Relaxed structures: I41/a SrMoO4(001) on P4/nmm WO3(001)

1 cell of SrMoO4(001) on 1 of WO3(001), with [010] along [100]; the film is strained by −1.7% and −1.7% in the plane and +1.3% along its normal. The learned potential PET-MAD placed the film on the substrate, for up to three pairs of terminations. DFT then relaxed up to 6 Å on each side of the interface, with the rest of the substrate held and the rest of the film rigid, and the same atoms of each slab alone.

The interface (7 Mo, 64 O, 7 Sr and 12 W atoms), relaxed in r2SCAN+rVV10:
90
Lattice="5.3025 0 0 0 5.3025 0 0 0 60.48" pbc="T T F"
O 0 2.65 7.718
W 0.006 2.653 9.402
O 1.351 1.299 9.677
O 3.949 1.298 9.679
O 1.346 4.006 9.667
O 3.942 3.998 9.667
W 2.656 0.001 10.093
O 5.3 2.655 11.725
O 2.653 5.3 11.811
W 0 2.651 13.48
O 1.326 1.326 13.737
O 3.977 1.326 13.737
O 1.326 3.977 13.737
O 3.977 3.977 13.737
W 2.651 0 13.993
O 0 2.651 15.647
O 2.651 0 15.746
W 0 2.651 17.4
O 1.326 1.326 17.657
O 3.977 1.326 17.657
O 1.326 3.977 17.657
O 3.977 3.977 17.657
W 2.651 0 17.913
O 0 2.651 19.568
O 2.651 0 19.667
W 0 2.651 21.321
O 1.326 1.326 21.577
O 3.977 1.326 21.577
O 1.326 3.977 21.577
O 3.977 3.977 21.577
W 2.651 0 21.834
O 0 2.651 23.488
O 2.651 0 23.587
W 0 2.651 25.241
O 1.326 1.326 25.498
O 3.977 1.326 25.498
O 1.326 3.977 25.498
O 3.977 3.977 25.498
W 2.664 0.01 25.741
O 5.169 2.57 27.432
O 2.737 0.084 27.489
O 1.566 3.772 29.083
W 0.177 2.636 29.165
O 1.15 1.115 29.339
O 4.202 4.142 29.456
W 2.8 5.297 29.598
O 3.806 1.521 29.697
O 2.335 5.033 31.258
O 0.467 2.936 31.353
O 4.87 0.353 32.141
Mo 0.153 4.124 32.692
Sr 2.741 1.458 32.899
O 4.189 3.349 33.669
O 1.526 4.486 33.755
O 1.391 1.986 34.921
O 4.119 0.648 34.951
Sr 2.791 3.97 35.849
Mo 0.114 1.319 35.94
O 0.873 0.02 36.881
O 4.692 2.635 36.884
O 3.561 0.087 37.899
O 2.008 2.575 37.903
Mo 2.783 1.328 38.897
Sr 0.131 3.979 38.895
O 1.539 0.548 39.891
O 4.029 2.104 39.889
O 1.54 3.199 40.914
O 4.028 4.755 40.913
Sr 0.133 1.328 41.909
Mo 2.784 3.98 41.908
O 3.563 2.74 42.906
O 2.008 5.225 42.903
O 0.91 2.738 43.923
O 4.66 5.226 43.927
Sr 2.782 1.328 44.92
Mo 0.132 3.979 44.921
O 4.19 3.2 45.916
O 1.378 4.756 45.914
O 4.175 0.568 46.955
O 1.392 2.084 46.954
Mo 0.132 1.328 47.94
Sr 2.782 3.979 47.941
O 0.906 0.067 48.917
O 4.658 2.589 48.916
O 3.603 0.039 49.967
O 1.961 2.614 49.962
Mo 2.779 1.327 50.9
Sr 0.129 3.977 50.918
O 1.582 0.518 51.893
O 3.969 2.141 51.895

The strained slab of I41/a SrMoO4(001) alone (7 Mo, 28 O and 7 Sr atoms), relaxed in r2SCAN+rVV10:
42
Lattice="5.3025 0 0 0 5.3025 0 0 0 33.6" pbc="T T F"
O 1.407 2.903 6.831
O 5.094 5.271 6.832
Sr 3.247 1.431 7.792
Mo 0.597 4.085 7.838
O 4.609 3.253 8.765
O 1.884 4.914 8.771
O 4.64 0.649 9.785
O 1.856 2.213 9.785
Mo 0.598 1.43 10.762
Sr 3.249 4.081 10.776
O 1.356 0.177 11.756
O 5.144 2.686 11.753
O 4.027 0.187 12.791
O 2.474 2.675 12.795
Mo 3.249 1.428 13.789
Sr 0.597 4.08 13.787
O 2.005 0.649 14.783
O 4.495 2.205 14.781
O 2.006 3.3 15.806
O 4.494 4.856 15.805
Sr 0.599 1.428 16.801
Mo 3.249 4.08 16.8
O 2.474 0.023 17.794
O 4.029 2.84 17.798
O 5.125 0.024 18.819
O 1.376 2.838 18.815
Sr 3.248 1.429 19.811
Mo 0.598 4.08 19.813
O 4.656 3.3 20.807
O 1.844 4.856 20.805
O 4.641 0.669 21.846
O 1.858 2.184 21.846
Mo 0.598 1.428 22.832
Sr 3.248 4.08 22.833
O 1.372 0.168 23.809
O 5.124 2.689 23.808
O 4.069 0.139 24.859
O 2.427 2.715 24.854
Mo 3.245 1.427 25.792
Sr 0.595 4.077 25.81
O 2.048 0.618 26.784
O 4.434 2.241 26.787
